Relaxed structures from a DFT study of the reaction Ge-O + HF → Ge-F + H-O of one molecule with one Ge-O bond in amorphous GeO2

They can include metastable forms, forms that only their symmetry keeps from distorting, and reference structures, such as a clean host or a free molecule. Many lattices were held, and may come from another functional. Learned potentials proposed many of the starting structures, and made any amorphous part.

A cell of the film after the gas was taken out (36 Ge and 72 O atoms), relaxed in r2SCAN+rVV10:
108
Lattice="11.9924 -0.0531 -0.4534 -0.0619 13.0124 -0.0189 -0.4539 0.0146 11.75" pbc="T T T"
O 10.198 2.982 -0.331
Ge 7.863 6.23 -0.252
Ge 10.531 12.786 -0.314
Ge 1.095 11.512 0.138
O 6.162 6.532 0.182
O 6.065 2.47 0.381
Ge 11.759 3.336 0.411
O 4.674 12.905 0.549
O 11.72 0.819 0.61
O 11.653 5.109 0.623
O 9.124 12.664 0.712
O 8.774 5.541 1.046
O 4.49 10.132 1.025
Ge 8.379 11.091 0.964
Ge 5.197 11.619 1.611
Ge 10.402 5.765 1.679
O 4.111 4.3 1.777
O 9.579 10.137 1.81
Ge 5.499 3.186 1.861
O 6.91 11.353 1.874
O 1.219 11.765 1.876
O 10.593 7.478 1.994
O 2.497 1.206 2.114
Ge 0.907 0.441 2.306
O 6.831 4.176 2.437
O 0.015 2.835 2.543
Ge 9.552 8.67 2.757
O 7.839 8.287 2.898
O 5.091 1.936 3.058
O 4.465 12.151 3.11
Ge 3.806 0.756 3.233
O 10.465 4.888 3.211
Ge 3.67 4.824 3.396
Ge 11.189 3.311 3.552
O 3.05 6.457 3.569
O 0.35 0.509 3.964
O 2.583 3.586 3.999
O 5.264 8.113 3.958
O 9.874 2.263 4.084
Ge 6.731 4.653 4.133
Ge 6.949 7.826 4.348
O 10.23 9.046 4.321
O 5.031 4.784 4.513
O 7.487 6.161 4.614
O 3.077 0.673 4.845
Ge 3.828 7.49 4.777
O 1.494 11.185 4.8
O 7.394 3.301 4.983
Ge 1.451 12.899 5.12
O 2.586 8.649 5.201
O 0.235 3.289 5.42
Ge 9.014 2.882 5.475
Ge 1.926 3.679 5.616
Ge 10.985 8.39 5.744
O 7.381 8.815 5.736
O -0.165 6.917 5.972
Ge 1.776 9.968 6.022
O 9.9 4.271 6.119
O 2.118 5.338 6.125
O 4.44 6.754 6.264
O 0.98 0.368 6.728
O 0.226 9.558 6.738
O 8.613 1.793 6.791
O 2.649 2.735 6.884
O 9.824 8.093 7.019
Ge 1.001 6.254 7.103
O 5.854 1.491 7.348
Ge 8.102 8.321 7.258
O 2.606 10.832 7.291
O 6.99 4.158 7.506
Ge 10.547 4.487 7.743
Ge 1.997 1.362 7.761
Ge 7.268 2.429 7.76
O 7.161 6.949 7.843
Ge 3.859 7.316 7.813
O 4.551 8.93 7.841
O 2.082 7.382 7.929
O 5.304 11.658 7.904
O 0.169 5.207 8.239
Ge 4.011 10.521 8.287
Ge 5.065 0.315 8.373
O 3.327 0.424 8.385
Ge 7.688 5.417 8.506
O 10.591 2.988 8.639
O 9.44 5.545 8.591
O 7.948 9.495 8.554
O 1.036 1.884 9.11
O 4.52 6.428 9.189
O 7.821 2.375 9.428
Ge 9.52 2.283 9.826
O 9.928 0.583 9.92
O 5.642 0.648 9.993
O 3.629 10.788 9.974
O 7.183 5.147 10.153
Ge 7.438 9.113 10.187
O 5.713 8.845 10.31
Ge 4.807 7.37 10.663
Ge 1.512 1.656 10.785
O 3.202 2.113 10.884
O 8.229 7.721 10.94
O 3.252 8.033 11.114
O 7.722 10.591 11.056
O 10.916 11.303 11.064
O 1.31 12.938 11.053
Ge 4.666 1.26 11.297
Ge 3.132 9.775 11.319
O 1.408 10.033 11.47
O 0.694 2.96 11.646
